Relaxed structures from a DFT study of F on O's site in a stack of amorphous SiO2 between Ru(0001) electrodes with 1.1 more O per nm²

They can include metastable forms and reference structures, such as a clean host or a free molecule. Learned potentials proposed many of the starting structures, and made any amorphous part.

A periodic cell (FO73Ru75Si36), relaxed in r2SCAN:
185
Lattice="9.7515 0 0 0.3751 9.7442 0 0.5397 -0.2174 29.5115" pbc="T T T"
Ru 9.434 0.509 0.049
Ru 7.534 2.507 0.043
Ru 0.388 3.167 0.002
Ru 3.071 3.816 0.022
Ru 5.693 4.453 0.04
Ru 1.23 5.761 0.028
Ru 3.771 6.341 0.003
Ru 6.445 7.009 0.047
Ru 4.571 8.938 0.033
Ru 7.193 9.621 0.043
Ru 9.066 7.699 0.052
Ru 1.932 8.375 0.063
Ru 1.926 2.717 2.046
Ru 1.173 0.128 2.093
Ru 3.794 0.764 2.061
Ru 6.423 1.418 2.056
Ru 9.061 2.058 2.086
Ru 4.55 3.358 2.062
Ru 7.178 4.014 2.077
Ru 9.807 4.657 2.081
Ru 2.68 5.307 2.106
Ru 5.306 5.963 2.072
Ru 7.92 6.611 2.078
Ru 0.771 7.241 2.115
Ru 3.446 7.899 2.101
Ru 6.064 8.555 2.095
Ru 8.689 9.205 2.093
Ru 9.43 0.558 4.229
Ru 2.317 1.211 4.223
Ru 4.938 1.848 4.218
Ru 7.555 2.499 4.233
Ru 0.435 3.151 4.238
Ru 3.059 3.793 4.229
Ru 5.688 4.447 4.231
Ru 8.316 5.097 4.23
Ru 1.183 5.738 4.232
Ru 3.819 6.395 4.23
Ru 6.436 7.039 4.244
Ru 9.062 7.694 4.246
Ru 1.931 8.341 4.226
Ru 4.562 9.001 4.226
Ru 7.182 9.65 4.234
Ru 1.183 0.115 6.364
Ru 3.806 0.765 6.367
Ru 6.429 1.418 6.398
Ru 9.06 2.065 6.372
Ru 1.929 2.714 6.373
Ru 4.56 3.364 6.379
Ru 7.18 4.018 6.376
Ru 9.799 4.663 6.383
Ru 2.681 5.317 6.386
Ru 5.299 5.959 6.377
Ru 7.937 6.595 6.372
Ru 0.815 7.266 6.373
Ru 3.429 7.917 6.369
Ru 6.046 8.561 6.37
Ru 8.69 9.214 6.368
Ru 9.45 0.58 8.422
Ru 2.311 1.211 8.433
Ru 4.925 1.865 8.429
Ru 7.545 2.477 8.427
Ru 0.463 3.133 8.43
Ru 3.047 3.803 8.431
Ru 5.651 4.421 8.43
Ru 1.232 5.747 8.43
Ru 3.793 6.406 8.433
Ru 6.459 7.084 8.438
Ru 9.03 7.727 8.427
Ru 1.949 8.359 8.434
Ru 4.517 8.995 8.429
Ru 7.186 9.676 8.428
Ru 8.299 5.062 8.474
O 7.713 7.776 10.154
O 8.187 5.146 10.507
Si 8.08 6.578 11.188
O 9.517 6.965 11.933
O 6.918 6.562 12.379
O 5.671 8.827 12.846
O 2.808 0.495 12.989
O 4.241 6.527 12.994
O 1.749 5.631 13.215
Si 0.674 6.873 13.224
Si 5.711 7.216 13.17
Si 4.325 0.152 13.568
O 1.573 8.178 13.557
O 3.936 4.046 13.78
Si 3.256 5.524 13.795
O 5.071 1.553 13.964
Si 2.505 9.301 14.184
O 9.376 6.782 14.488
O 8.103 4.278 14.611
O 0.569 2.569 14.672
Si 4.404 2.827 14.731
O 5.972 6.94 14.775
O 4.017 8.978 14.782
O 1.361 0.289 15.413
Si 8.758 5.622 15.37
O 3.075 5.916 15.402
O 3.123 2.259 15.502
Si 9.17 3.366 15.451
Si 1.601 1.857 15.722
O 5.393 3.393 15.918
O 9.9 4.724 16.1
Si 6.279 6.816 16.313
O 7.706 6.132 16.494
O 8.605 2.457 16.692
Si 3.372 6.331 16.898
O 5.069 5.747 17.078
O 3.378 7.914 17.147
O 6.246 8.209 17.065
O 1.304 2.375 17.234
Si 5.361 3.966 17.413
F 6.641 0.828 17.805
Si 9.619 2.605 17.986
O 2.537 5.691 18.117
O 6.706 3.877 18.24
O 4.189 3.349 18.31
Si 6.26 9.282 18.266
O 4.362 -0.061 18.585
Si 3.501 8.648 18.61
O 9.257 4.044 18.669
O 2.206 9.511 18.947
O 9.669 1.526 19.191
Si 7.81 4.483 19.274
O 7.4 6.048 19.309
O 3.796 7.388 19.62
O 6.918 8.653 19.564
Si 2.812 6.076 19.718
Si 1.298 0.989 19.887
O 2.385 2.218 19.931
Si 3.681 3.192 19.873
O 3.382 4.718 20.343
Si 7.539 7.351 20.268
O 9.107 7.621 20.407
O 1.611 6.549 20.629
O 7.775 3.88 20.764
O 4.853 2.711 20.876
O 0.957 0.348 21.305
Si 10.056 6.9 21.497
O 6.849 7.063 21.688
O 9.437 5.514 22.038
Si 8.512 4.185 22.185
O 3.717 0.987 22.335
Si 4.73 2.249 22.444
O 9.422 2.932 22.653
O 10.233 7.978 22.674
Si 1.341 9.357 22.753
O 6.082 1.645 23.08
Si 6.712 7.828 23.127
O 7.751 9.097 23.072
O 5.231 8.442 23.194
O 2.748 8.728 23.179
O 7.353 4.414 23.26
O 4.171 3.468 23.354
Si 4.093 9.537 23.444
O 0.637 0.775 23.822
Si 6.971 0.638 24.004
Si 9.555 2.141 24.087
O 6.932 6.749 24.303
O 8.121 1.591 24.575
Si 7.061 5.165 24.67
O 3.785 0.571 24.842
Si 4.181 4.099 24.872
O 3.281 5.415 25.029
O 6.266 -0.138 25.213
O 10.147 3.138 25.199
O 5.703 4.509 25.244
O 8.248 4.914 25.705
O 3.555 2.976 25.877
O 0.953 5.594 26.118
Si 3.775 1.425 26.22
Si 9.678 4.343 26.241
Si 2.499 6.053 26.332
O 2.734 7.675 26.261
Si 5.944 -0.156 26.809
O 5.232 1.339 26.985
O 2.687 0.592 27.105
O 5.043 8.588 27.174
Si 3.33 8.664 27.453
O 7.68 9.299 27.542
O 9.54 3.759 27.732
O 3.041 5.459 27.744
Ru 2.8 0.992 29.508
Ru 5.449 1.666 29.503
Ru 8.858 4.855 29.506

A periodic cell (FO73Ru75Si36), relaxed in r2SCAN:
185
Lattice="9.7515 0 0 0.3751 9.7442 0 0.5397 -0.2174 29.5115" pbc="T T T"
Ru 2.274 1.19 0.004
Ru 7.55 2.485 0.044
Ru 0.403 3.147 0.006
Ru 3.088 3.791 0.029
Ru 5.703 4.429 0.043
Ru 8.33 5.051 0.001
Ru 1.243 5.74 0.035
Ru 3.786 6.318 0.007
Ru 4.582 8.913 0.04
Ru 7.208 9.596 0.048
Ru 9.447 0.487 0.053
Ru 6.456 6.988 0.051
Ru 9.081 7.676 0.056
Ru 1.942 8.353 0.078
Ru 1.187 0.107 2.099
Ru 3.81 0.742 2.065
Ru 6.439 1.395 2.058
Ru 9.075 2.036 2.088
Ru 1.939 2.696 2.051
Ru 4.565 3.335 2.066
Ru 7.192 3.991 2.08
Ru 9.821 4.634 2.083
Ru 2.697 5.284 2.108
Ru 5.32 5.94 2.074
Ru 7.934 6.59 2.082
Ru 0.785 7.217 2.12
Ru 3.461 7.875 2.108
Ru 6.078 8.532 2.097
Ru 8.705 9.183 2.096
Ru 9.448 0.537 4.23
Ru 2.335 1.188 4.225
Ru 4.956 1.825 4.22
Ru 7.572 2.475 4.234
Ru 0.452 3.127 4.239
Ru 3.076 3.77 4.232
Ru 5.704 4.424 4.232
Ru 8.333 5.073 4.228
Ru 1.201 5.713 4.231
Ru 3.836 6.371 4.232
Ru 6.451 7.017 4.244
Ru 9.08 7.672 4.246
Ru 1.949 8.319 4.227
Ru 4.58 8.979 4.228
Ru 7.199 9.628 4.235
Ru 1.202 0.092 6.364
Ru 3.825 0.742 6.368
Ru 6.447 1.394 6.399
Ru 9.079 2.043 6.372
Ru 1.947 2.691 6.375
Ru 4.578 3.339 6.382
Ru 7.198 3.993 6.372
Ru 9.821 4.64 6.38
Ru 2.7 5.292 6.386
Ru 5.317 5.935 6.377
Ru 7.957 6.571 6.363
Ru 0.842 7.24 6.364
Ru 3.449 7.895 6.371
Ru 6.065 8.539 6.369
Ru 8.71 9.195 6.362
Ru 9.47 0.559 8.419
Ru 2.329 1.187 8.435
Ru 4.946 1.841 8.43
Ru 7.564 2.454 8.427
Ru 0.484 3.113 8.43
Ru 3.066 3.778 8.432
Ru 5.671 4.395 8.43
Ru 1.251 5.724 8.428
Ru 3.814 6.382 8.433
Ru 6.478 7.063 8.425
Ru 9.06 7.708 8.404
Ru 1.968 8.334 8.431
Ru 4.537 8.97 8.431
Ru 7.211 9.646 8.428
Ru 8.314 5.039 8.456
O 7.791 7.799 10.107
O 8.15 5.134 10.472
Si 8.111 6.58 11.135
O 9.558 6.881 11.881
O 6.914 6.656 12.263
O 5.535 8.941 12.622
O 2.684 0.565 12.895
O 4.314 6.567 12.987
Si 5.733 7.362 13.042
O 1.838 5.628 13.173
Si 0.714 6.827 13.178
Si 4.209 0.214 13.434
O 1.541 8.19 13.461
Si 3.323 5.618 13.836
O 4.949 1.593 13.897
O 4.075 4.173 13.989
Si 2.407 9.356 14.091
O 9.43 6.745 14.44
O 6.174 7.341 14.606
O 10.092 2.674 14.735
O 3.931 9.044 14.675
Si 4.341 2.806 14.789
O 7.906 4.431 14.779
O 1.228 0.361 15.287
O 2.953 2.34 15.432
Si 8.684 5.777 15.444
O 3.033 6.154 15.357
Si 8.983 3.487 15.563
Si 1.437 1.915 15.676
O 5.369 2.997 16.085
O 9.745 4.81 16.225
Si 6.305 7.261 16.174
O 7.722 6.552 16.48
O 8.451 2.517 16.791
Si 3.461 6.59 16.825
O 6.376 8.78 16.787
O 5.099 6.463 16.918
O 1.177 2.347 17.234
O 3.084 8.132 17.189
Si 5.519 2.908 17.659
F 6.26 1.279 17.983
Si 9.54 2.635 18.041
O 2.714 5.725 17.993
Si 6.171 9.394 18.23
O 4.149 2.809 18.443
O 6.588 3.792 18.388
O 4.3 -0.082 18.67
O 9.182 4.074 18.725
Si 3.357 8.71 18.674
O 1.768 -0.114 19.099
O 9.56 1.574 19.264
Si 7.728 4.475 19.337
O 7.333 6.038 19.32
O 7.041 8.718 19.357
Si 2.832 6.042 19.605
O 3.697 7.44 19.643
Si 1.165 1.062 20.028
Si 3.616 3.108 19.971
O 2.214 2.314 20.139
O 3.481 4.699 20.198
Si 7.542 7.395 20.183
O 9.115 7.597 20.354
O 1.561 6.37 20.518
O 7.704 3.848 20.813
O 4.796 2.675 20.98
O 0.804 0.377 21.413
Si 10.06 6.828 21.426
O 6.789 7.226 21.587
O 9.385 5.484 22.008
Si 8.481 4.15 22.211
O 3.617 1.007 22.418
Si 4.658 2.243 22.545
O 10.246 7.891 22.621
O 9.386 2.892 22.681
Si 1.264 9.314 22.819
Si 6.685 7.881 23.083
O 7.741 9.14 23.08
O 6.005 1.634 23.167
O 5.198 8.479 23.2
O 2.691 8.726 23.248
O 7.329 4.386 23.29
O 4.121 3.489 23.419
Si 4.036 9.538 23.504
O 0.532 0.708 23.914
Si 6.935 0.641 24.058
Si 9.505 2.121 24.133
O 6.926 6.758 24.211
O 8.055 1.625 24.635
Si 7.041 5.195 24.665
O 3.766 0.569 24.901
Si 4.161 4.127 24.93
O 3.242 5.43 25.055
O 10.112 3.15 25.209
O 6.625 9.557 25.239
O 5.68 4.574 25.266
O 8.227 4.962 25.706
O 3.578 2.988 25.943
O 0.919 5.617 26.132
Si 9.646 4.364 26.249
Si 3.786 1.432 26.275
O 2.705 7.699 26.269
Si 2.463 6.078 26.351
Si 5.941 -0.19 26.837
O 5.253 1.319 27.011
O 2.694 0.603 27.158
O 5.028 8.57 27.189
Si 3.317 8.661 27.478
O 7.685 9.249 27.547
O 9.513 3.762 27.731
O 3.019 5.476 27.749
Ru 5.464 1.644 29.507

A periodic cell (FO73Ru75Si36), relaxed in r2SCAN:
185
Lattice="9.7515 0 0 0.3751 9.7442 0 0.5397 -0.2174 29.5115" pbc="T T T"
Ru 9.441 0.484 0.05
Ru 2.268 1.186 0
Ru 7.544 2.485 0.039
Ru 0.396 3.145 0.002
Ru 3.08 3.791 0.025
Ru 5.697 4.428 0.039
Ru 1.237 5.737 0.031
Ru 3.778 6.316 0.004
Ru 6.451 6.986 0.047
Ru 4.575 8.911 0.037
Ru 7.201 9.594 0.048
Ru 9.075 7.675 0.053
Ru 1.936 8.351 0.074
Ru 1.933 2.694 2.046
Ru 1.181 0.105 2.095
Ru 3.804 0.741 2.061
Ru 6.432 1.394 2.054
Ru 9.069 2.034 2.084
Ru 4.559 3.333 2.062
Ru 7.186 3.99 2.076
Ru 9.815 4.632 2.08
Ru 2.691 5.282 2.104
Ru 5.315 5.938 2.07
Ru 7.928 6.588 2.079
Ru 0.779 7.215 2.117
Ru 3.455 7.874 2.105
Ru 6.072 8.531 2.095
Ru 8.699 9.181 2.093
Ru 9.442 0.536 4.226
Ru 2.329 1.187 4.222
Ru 4.95 1.823 4.217
Ru 7.566 2.473 4.231
Ru 0.447 3.126 4.236
Ru 3.07 3.768 4.228
Ru 5.698 4.422 4.229
Ru 8.327 5.071 4.226
Ru 1.194 5.712 4.229
Ru 3.83 6.369 4.229
Ru 6.446 7.015 4.242
Ru 9.074 7.67 4.243
Ru 1.943 8.317 4.224
Ru 4.574 8.978 4.225
Ru 7.193 9.626 4.232
Ru 1.197 0.091 6.361
Ru 3.819 0.741 6.365
Ru 6.442 1.393 6.396
Ru 9.073 2.042 6.369
Ru 1.942 2.689 6.372
Ru 4.573 3.338 6.378
Ru 7.192 3.992 6.37
Ru 9.814 4.639 6.378
Ru 2.695 5.291 6.383
Ru 5.312 5.934 6.375
Ru 7.951 6.57 6.362
Ru 0.835 7.24 6.362
Ru 3.443 7.893 6.368
Ru 6.059 8.537 6.365
Ru 8.705 9.194 6.359
Ru 9.465 0.558 8.417
Ru 2.325 1.185 8.432
Ru 4.94 1.84 8.428
Ru 7.559 2.454 8.424
Ru 0.478 3.11 8.427
Ru 3.061 3.777 8.43
Ru 5.665 4.395 8.427
Ru 1.247 5.722 8.426
Ru 3.808 6.381 8.431
Ru 6.475 7.059 8.427
Ru 9.052 7.706 8.403
Ru 1.963 8.333 8.429
Ru 4.532 8.968 8.428
Ru 7.205 9.646 8.425
Ru 8.312 5.037 8.457
O 7.786 7.791 10.115
O 8.199 5.132 10.481
Si 8.13 6.577 11.138
O 9.568 6.913 11.894
O 6.936 6.625 12.276
O 5.597 8.918 12.686
O 2.753 0.594 12.96
O 4.335 6.554 13.009
Si 5.774 7.323 13.086
O 1.842 5.654 13.184
Si 0.719 6.86 13.192
Si 4.262 0.175 13.49
O 1.567 8.218 13.468
Si 3.316 5.644 13.859
O 5.011 1.573 13.972
O 4.069 4.165 14.003
Si 2.441 9.361 14.127
O 9.443 6.791 14.459
O 6.194 7.258 14.645
Si 4.293 2.784 14.735
O 3.958 9.012 14.709
O 0.472 2.724 14.768
O 7.986 4.439 14.787
O 1.274 0.37 15.326
O 3.029 6.13 15.382
Si 8.719 5.808 15.47
O 3.036 2.31 15.555
Si 9.086 3.529 15.579
Si 1.485 1.91 15.749
F 5.384 3.033 16.131
O 9.814 4.863 16.237
Si 6.3 7.211 16.229
O 7.742 6.533 16.517
O 8.528 2.54 16.768
O 6.303 8.712 16.817
O 5.104 6.346 16.919
Si 3.475 6.542 16.863
O 3.137 8.092 17.208
O 1.221 2.347 17.291
O 6.297 1.267 17.932
Si 5.644 2.712 17.871
O 2.693 5.694 18.015
Si 9.556 2.618 18.069
Si 6.198 9.476 18.224
O 6.613 3.851 18.347
O 4.165 2.857 18.423
O 4.306 -0.108 18.726
O 9.209 4.06 18.741
Si 3.393 8.677 18.702
O 2.135 9.567 19.096
O 9.563 1.535 19.265
Si 7.751 4.489 19.334
O 7.384 6.05 19.322
O 7.044 8.714 19.34
Si 2.811 6.017 19.629
O 3.698 7.394 19.669
Si 1.172 1.008 20.018
Si 3.604 3.088 19.958
O 2.223 2.261 20.113
O 3.433 4.666 20.23
Si 7.546 7.423 20.172
O 9.117 7.629 20.385
O 1.539 6.36 20.532
O 7.698 3.841 20.803
O 4.794 2.657 20.961
O 0.811 0.349 21.416
Si 10.045 6.83 21.442
O 6.786 7.221 21.575
O 9.361 5.485 22.016
Si 8.468 4.144 22.205
O 3.613 1.004 22.422
Si 4.662 2.234 22.531
O 9.382 2.89 22.677
O 10.249 7.874 22.653
Si 1.267 9.3 22.827
Si 6.686 7.87 23.067
O 7.745 9.128 23.082
O 6.008 1.622 23.154
O 5.203 8.477 23.203
O 7.313 4.366 23.285
O 2.696 8.718 23.258
O 4.131 3.482 23.41
Si 4.04 9.533 23.503
O 0.536 0.705 23.912
Si 6.935 0.632 24.049
Si 9.503 2.115 24.125
O 6.923 6.748 24.2
O 8.055 1.617 24.628
Si 7.036 5.186 24.655
O 3.771 0.56 24.904
Si 4.161 4.119 24.92
O 3.236 5.418 25.051
O 6.25 -0.184 25.24
O 10.109 3.14 25.207
O 5.676 4.571 25.268
O 8.225 4.955 25.696
O 3.577 2.982 25.937
O 0.919 5.603 26.142
Si 9.639 4.353 26.243
Si 3.784 1.427 26.272
Si 2.462 6.067 26.348
O 2.703 7.689 26.27
Si 5.938 -0.192 26.833
O 5.248 1.315 27.02
O 2.692 0.598 27.157
O 5.026 8.566 27.192
Si 3.314 8.657 27.471
O 7.678 9.24 27.55
O 9.498 3.753 27.729
O 3.021 5.47 27.75
Ru 5.458 1.64 29.502
Ru 8.862 4.831 29.508

A periodic cell (FO73Ru75Si36, net moment 1 μB), relaxed in r2SCAN:
185
Lattice="9.7515 0 0 0.3751 9.7442 0 0.5397 -0.2174 29.5115" pbc="T T T"
Ru 9.449 0.468 0.045
Ru 7.561 2.481 0.031
Ru 0.399 3.133 0.002
Ru 3.083 3.79 0.015
Ru 5.708 4.418 0.034
Ru 8.332 5.037 0
Ru 1.244 5.726 0.037
Ru 3.782 6.311 0.009
Ru 6.461 6.976 0.045
Ru 4.582 8.897 0.038
Ru 7.208 9.582 0.047
Ru 9.085 7.662 0.052
Ru 1.946 8.339 0.083
Ru 6.44 1.386 2.045
Ru 1.947 2.683 2.042
Ru 1.19 0.097 2.094
Ru 3.814 0.732 2.054
Ru 9.079 2.023 2.081
Ru 4.569 3.323 2.053
Ru 7.194 3.979 2.074
Ru 9.824 4.62 2.082
Ru 2.701 5.27 2.104
Ru 5.327 5.927 2.068
Ru 7.938 6.579 2.08
Ru 0.786 7.205 2.118
Ru 3.465 7.864 2.104
Ru 6.084 8.521 2.093
Ru 8.707 9.172 2.091
Ru 9.453 0.527 4.223
Ru 2.341 1.178 4.218
Ru 4.961 1.815 4.211
Ru 7.576 2.463 4.227
Ru 0.458 3.115 4.232
Ru 3.082 3.758 4.225
Ru 5.706 4.411 4.227
Ru 8.337 5.061 4.223
Ru 1.205 5.702 4.226
Ru 3.841 6.36 4.227
Ru 6.455 7.006 4.239
Ru 9.084 7.661 4.242
Ru 1.954 8.31 4.222
Ru 4.585 8.97 4.221
Ru 7.202 9.618 4.23
Ru 1.208 0.082 6.359
Ru 3.831 0.733 6.367
Ru 6.452 1.385 6.395
Ru 9.083 2.035 6.367
Ru 1.952 2.682 6.369
Ru 4.583 3.327 6.382
Ru 7.205 3.982 6.371
Ru 9.826 4.629 6.376
Ru 2.706 5.281 6.383
Ru 5.321 5.924 6.372
Ru 7.963 6.558 6.358
Ru 0.851 7.228 6.356
Ru 3.454 7.884 6.368
Ru 6.07 8.531 6.367
Ru 8.715 9.187 6.356
Ru 9.476 0.551 8.412
Ru 2.334 1.178 8.428
Ru 4.95 1.832 8.425
Ru 7.574 2.446 8.423
Ru 0.483 3.107 8.425
Ru 3.071 3.767 8.426
Ru 5.678 4.385 8.427
Ru 1.252 5.716 8.425
Ru 3.818 6.371 8.425
Ru 6.486 7.06 8.415
Ru 9.067 7.702 8.391
Ru 1.971 8.325 8.424
Ru 4.541 8.962 8.427
Ru 7.224 9.625 8.432
Ru 8.313 5.039 8.457
O 7.799 7.844 10.059
O 8.045 5.213 10.427
Si 8.088 6.646 11.153
O 9.564 6.872 11.824
O 6.905 6.787 12.251
O 5.499 9.058 12.525
O 2.647 0.637 12.774
O 4.372 6.671 13.032
O 1.888 5.726 13.11
Si 0.724 6.874 13.147
Si 5.75 7.526 13.073
O 1.497 8.279 13.333
Si 4.168 0.326 13.359
O 4.901 1.699 13.805
Si 3.348 5.712 13.844
O 4.056 4.258 13.935
Si 2.363 9.443 13.986
O 9.45 6.761 14.394
O 6.279 7.652 14.589
O 3.884 9.136 14.574
O 10.032 2.759 14.678
Si 4.307 2.887 14.761
O 7.876 4.513 14.767
O 1.16 0.428 15.162
O 2.874 2.41 15.296
O 3.021 6.268 15.339
Si 8.683 5.833 15.44
Si 1.378 1.973 15.601
Si 8.926 3.533 15.558
O 5.288 3.059 16.044
O 9.707 4.847 16.232
Si 6.391 7.501 16.174
O 7.751 6.667 16.441
O 8.422 2.509 16.729
Si 3.501 6.737 16.794
O 5.137 6.7 16.814
O 6.555 8.945 16.875
O 1.134 2.331 17.174
O 3.104 8.265 17.175
Si 5.154 3.721 17.543
Si 9.486 2.568 17.995
O 2.765 5.848 17.955
O 4.028 2.918 18.416
O 6.53 3.633 18.402
Si 6.314 9.481 18.373
O 4.385 0.049 18.618
F 6.77 1.045 18.566
O 9.124 3.983 18.722
Si 3.473 8.826 18.655
O 1.869 -0.051 19.149
O 9.574 1.514 19.225
Si 7.65 4.3 19.343
O 7.25 5.857 19.399
O 6.744 8.426 19.484
Si 2.873 6.149 19.567
O 3.77 7.524 19.616
Si 3.558 3.186 19.939
Si 1.18 1.097 20.025
O 2.158 2.396 20.202
O 3.446 4.788 20.21
Si 7.426 7.209 20.244
O 1.569 6.509 20.434
O 8.995 7.518 20.354
O 7.722 3.717 20.856
O 4.726 2.725 20.974
O 0.801 0.399 21.417
Si 10.043 6.816 21.355
O 6.793 7.012 21.723
O 9.472 5.419 21.953
Si 8.542 4.111 22.188
O 3.633 0.954 22.421
Si 4.648 2.215 22.494
O 10.227 7.872 22.572
O 9.455 2.872 22.718
Si 1.258 9.282 22.775
O 6.004 1.605 23.125
Si 6.676 7.785 23.136
O 7.714 9.063 23.104
O 2.68 8.687 23.242
O 7.434 4.388 23.321
O 5.194 8.41 23.27
O 4.117 3.419 23.449
Si 4.031 9.485 23.493
O 0.529 0.637 23.929
Si 6.924 0.61 24.01
Si 9.517 2.056 24.126
O 6.918 6.727 24.344
O 8.049 1.582 24.605
Si 7.082 5.145 24.693
O 3.743 0.507 24.922
Si 4.201 4.062 24.932
O 3.3 5.38 25.1
O 6.24 -0.162 25.247
O 10.11 3.041 25.272
O 5.725 4.476 25.279
O 8.242 4.901 25.781
O 3.588 2.953 25.981
O 0.963 5.499 26.207
Si 3.779 1.39 26.266
Si 9.653 4.268 26.271
O 2.703 7.629 26.314
Si 2.496 6 26.372
Si 6.317 9.534 26.822
O 5.23 1.279 27.066
O 2.697 0.566 27.189
O 5.037 8.536 27.22
Si 3.326 8.625 27.47
O 7.67 9.211 27.567
O 9.502 3.683 27.781
O 3.063 5.426 27.797
Ru 2.813 0.95 29.508
Ru 5.46 1.624 29.487

A periodic cell (FO73Ru75Si36, net moment 1 μB), relaxed in r2SCAN:
185
Lattice="9.7515 0 0 0.3751 9.7442 0 0.5397 -0.2174 29.5115" pbc="T T T"
Ru 9.447 0.448 0.048
Ru 2.271 1.145 -0.003
Ru 7.561 2.462 0.032
Ru 0.397 3.111 0.008
Ru 3.081 3.773 0.016
Ru 5.707 4.398 0.036
Ru 8.332 5.018 0.003
Ru 1.241 5.707 0.04
Ru 3.781 6.291 0.013
Ru 6.46 6.957 0.048
Ru 4.579 8.877 0.039
Ru 7.204 9.563 0.045
Ru 9.083 7.641 0.055
Ru 1.944 8.317 0.086
Ru 6.437 1.367 2.046
Ru 1.947 2.663 2.045
Ru 1.189 0.078 2.097
Ru 3.812 0.713 2.056
Ru 9.077 2.004 2.085
Ru 4.567 3.304 2.055
Ru 7.192 3.96 2.076
Ru 9.823 4.601 2.085
Ru 2.699 5.251 2.108
Ru 5.326 5.908 2.072
Ru 7.936 6.559 2.083
Ru 0.785 7.186 2.121
Ru 3.464 7.845 2.107
Ru 6.083 8.502 2.094
Ru 8.705 9.154 2.094
Ru 9.452 0.509 4.226
Ru 2.339 1.161 4.221
Ru 4.959 1.797 4.213
Ru 7.574 2.446 4.231
Ru 0.456 3.098 4.237
Ru 3.081 3.74 4.229
Ru 5.706 4.394 4.23
Ru 8.335 5.044 4.228
Ru 1.203 5.684 4.23
Ru 3.839 6.342 4.23
Ru 6.453 6.989 4.243
Ru 9.081 7.643 4.246
Ru 1.953 8.293 4.225
Ru 4.584 8.952 4.224
Ru 7.2 9.602 4.233
Ru 1.207 0.065 6.362
Ru 3.83 0.717 6.369
Ru 6.45 1.369 6.398
Ru 9.081 2.019 6.372
Ru 1.951 2.666 6.372
Ru 4.582 3.31 6.385
Ru 7.205 3.966 6.38
Ru 9.821 4.614 6.384
Ru 2.704 5.264 6.387
Ru 5.32 5.907 6.376
Ru 7.961 6.539 6.364
Ru 0.849 7.211 6.359
Ru 3.453 7.867 6.37
Ru 6.07 8.516 6.371
Ru 8.712 9.172 6.357
Ru 9.477 0.536 8.414
Ru 2.333 1.163 8.43
Ru 4.948 1.817 8.428
Ru 7.576 2.433 8.429
Ru 0.478 3.091 8.43
Ru 3.073 3.75 8.43
Ru 5.674 4.37 8.431
Ru 1.25 5.7 8.429
Ru 3.818 6.355 8.428
Ru 6.481 7.045 8.419
Ru 9.067 7.691 8.39
Ru 1.971 8.309 8.427
Ru 4.538 8.946 8.429
Ru 7.226 9.606 8.439
Ru 8.315 5.031 8.48
O 7.785 7.884 10.052
O 8.091 5.274 10.455
Si 8.105 6.714 11.17
O 9.575 6.994 11.836
O 6.937 6.857 12.284
O 5.599 9.152 12.618
O 2.733 0.715 12.813
O 4.392 6.783 13.023
O 1.907 5.829 13.081
Si 5.794 7.596 13.124
Si 0.749 6.977 13.15
O 1.538 8.373 13.345
Si 4.244 0.413 13.431
O 4.046 4.327 13.81
Si 3.369 5.798 13.803
O 4.961 1.793 13.891
Si 2.428 9.514 14.008
O 9.499 6.835 14.416
O 3.939 9.207 14.62
O 10.058 2.798 14.656
Si 4.313 3.036 14.743
O 7.929 4.577 14.745
O 6.29 7.647 14.655
O 1.222 0.493 15.186
O 2.9 2.518 15.295
O 3.073 6.292 15.325
Si 8.741 5.881 15.446
Si 8.96 3.58 15.534
Si 1.414 2.047 15.595
O 5.222 3.435 16.028
O 9.758 4.874 16.223
Si 6.415 7.451 16.238
O 7.818 6.686 16.477
O 8.433 2.548 16.697
O 5.193 6.575 16.845
Si 3.565 6.703 16.796
O 6.534 8.884 16.98
O 1.149 2.402 17.164
O 3.218 8.245 17.178
Si 5.373 2.799 17.54
O 2.813 5.818 17.941
Si 9.495 2.603 17.975
O 3.987 2.994 18.379
O 6.505 3.54 18.427
Si 6.305 9.402 18.485
O 4.388 0.061 18.717
O 9.091 3.996 18.716
Si 3.481 8.818 18.674
F 6.91 0.84 18.822
O 1.849 -0.05 19.078
O 9.581 1.531 19.186
Si 7.612 4.216 19.366
O 7.15 5.749 19.452
Si 2.855 6.129 19.551
O 6.584 8.277 19.573
O 3.721 7.519 19.65
Si 3.554 3.197 19.92
Si 1.182 1.094 19.984
O 2.163 2.385 20.18
O 3.418 4.785 20.237
O 1.499 6.475 20.34
Si 7.345 7.093 20.297
O 8.908 7.446 20.336
O 4.724 2.703 20.943
O 7.733 3.621 20.872
Si 10.006 6.772 21.304
O 0.806 0.378 21.37
O 6.779 6.893 21.799
O 9.471 5.371 21.929
Si 8.551 4.062 22.192
O 3.654 0.908 22.394
Si 4.661 2.176 22.462
O 10.221 7.842 22.503
O 9.476 2.84 22.732
Si 1.256 9.246 22.72
O 6.021 1.557 23.085
O 7.703 8.991 23.115
Si 6.662 7.717 23.181
O 2.677 8.649 23.188
O 7.448 4.356 23.326
O 5.184 8.354 23.289
O 4.134 3.371 23.431
Si 4.025 9.442 23.472
O 0.525 0.582 23.892
Si 6.92 0.561 23.994
Si 9.523 1.999 24.123
O 6.902 6.675 24.405
O 8.051 1.527 24.589
Si 7.087 5.085 24.712
O 3.714 0.465 24.901
Si 4.206 4.009 24.919
O 3.324 5.34 25.097
O 6.221 -0.185 25.239
O 10.114 2.963 25.29
O 5.734 4.394 25.285
O 8.253 4.834 25.791
O 3.562 2.909 25.957
Si 3.755 1.347 26.247
O 0.982 5.427 26.201
Si 9.666 4.202 26.276
O 2.702 7.577 26.316
Si 2.509 5.946 26.37
Si 6.304 9.512 26.815
O 5.206 1.25 27.052
O 2.68 0.522 27.178
O 5.031 8.505 27.219
Si 3.32 8.585 27.466
O 7.658 9.202 27.563
O 9.508 3.635 27.793
O 3.072 5.381 27.802
Ru 5.456 1.605 29.489
